Relaxed crystal structures

Rb2CoO2 (I4/mmm), relaxed in r2SCAN+rVV10:
{"group": "I4/mmm", "cell": {"a": 4.096, "c": 13.329}, "sites": [["Rb", "4e", 0, 0, 0.3422], ["Co", "2a", 0, 0, 0], ["O", "4e", 0, 0, 0.1284]]}

Co(OH)2 (P-3m1), relaxed in r2SCAN+rVV10:
{"group": "P-3m1", "cell": {"a": 3.152, "c": 4.524}, "sites": [["Co", "1a", 0, 0, 0], ["O", "2d", "1/3", "2/3", 0.2307], ["H", "2d", "1/3", "2/3", 0.444]]}

Co(OH)2 (P212121), relaxed in r2SCAN+rVV10:
{"group": "P2_12_12_1", "cell": {"a": 4.916, "b": 5.257, "c": 7.748}, "sites": [["Co", "4a", 0.0514, 0.6768, 0.6313], ["O", "4a", 0.1458, 0.0942, 0.0809], ["O", "4a", 0.2007, 0.3578, 0.716], ["H", "4a", 0.1984, 0.916, 0.1011], ["H", "4a", 0.3724, 0.382, 0.7806]]}

Sr2CoN2 (I4/mmm), relaxed in r2SCAN+rVV10:
{"group": "I4/mmm", "cell": {"a": 3.811, "c": 12.627}, "sites": [["Sr", "4e", 0, 0, 0.3482], ["Co", "2a", 0, 0, 0], ["N", "4e", 0, 0, 0.1402]]}

Li2CoO2 (I-4m2), relaxed in r2SCAN+rVV10:
{"group": "I-4m2", "cell": {"a": 6.359, "c": 9.468}, "sites": [["Co", "2a", 0, 0, 0], ["Co", "2d", 0, 0.5, 0.75], ["Co", "4f", 0, 0.5, 0.0094], ["Li", "2b", 0, 0, 0.5], ["Li", "2c", 0, 0.5, 0.25], ["Li", "4e", 0, 0, 0.2658], ["Li", "8h", 0.2385, 0.7385, 0.25], ["O", "8i", 0.2443, 0, 0.1352], ["O", "8i", 0.257, 0, 0.634]]}

Li2CoS2 (I-4m2), relaxed in r2SCAN+rVV10:
{"group": "I-4m2", "cell": {"a": 7.703, "c": 11.035}, "sites": [["Co", "2a", 0, 0, 0], ["Co", "2d", 0, 0.5, 0.75], ["Co", "4f", 0, 0.5, 1.0055], ["Li", "2b", 0, 0, 0.5], ["Li", "2c", 0, 0.5, 0.25], ["Li", "4e", 0, 0, 0.2612], ["Li", "8h", 0.2421, 0.7421, 0.25], ["S", "8i", 0.2549, 0, 0.1231], ["S", "8i", 0.2569, 0, 0.6224]]}

Cu2CoS2 (I-4m2), relaxed in r2SCAN+rVV10:
{"group": "I-4m2", "cell": {"a": 7.56, "c": 10.67}, "sites": [["Co", "2a", 0, 0, 0], ["Co", "2d", 0, 0.5, 0.75], ["Co", "4f", 0, 0.5, -0.0037], ["Cu", "2b", 0, 0, 0.5], ["Cu", "2c", 0, 0.5, 0.25], ["Cu", "4e", 0, 0, 0.2582], ["Cu", "8h", 0.2493, 0.7493, 0.25], ["S", "8i", 0.2488, 0, 0.122], ["S", "8i", 0.2549, 0, 0.6166]]}

Co(OH)2 (C2/m), relaxed in r2SCAN+rVV10:
{"group": "C2/m", "cell": {"a": 10.775, "b": 6.437, "c": 6.264, "beta": 124.64}, "sites": [["Co", "2a", 0, 0, 0], ["Co", "2c", 0, 0, 0.5], ["Co", "4e", 0.25, 0.25, 0], ["O", "4i", 0.2269, 0, 0.7488], ["O", "4i", 0.2461, 0, 0.1985], ["O", "8j", 0.0187, 0.2109, 0.7775], ["H", "4i", 0.2595, 0, 0.6341], ["H", "4i", 0.3311, 0, 0.377], ["H", "8j", 0.0474, 0.3266, 0.2608]]}

K2CoO2 (I4/mmm), relaxed in r2SCAN+rVV10:
{"group": "I4/mmm", "cell": {"a": 3.873, "c": 12.969}, "sites": [["K", "4e", 0, 0, 0.3401], ["Co", "2a", 0, 0, 0], ["O", "4e", 0, 0, 0.1321]]}
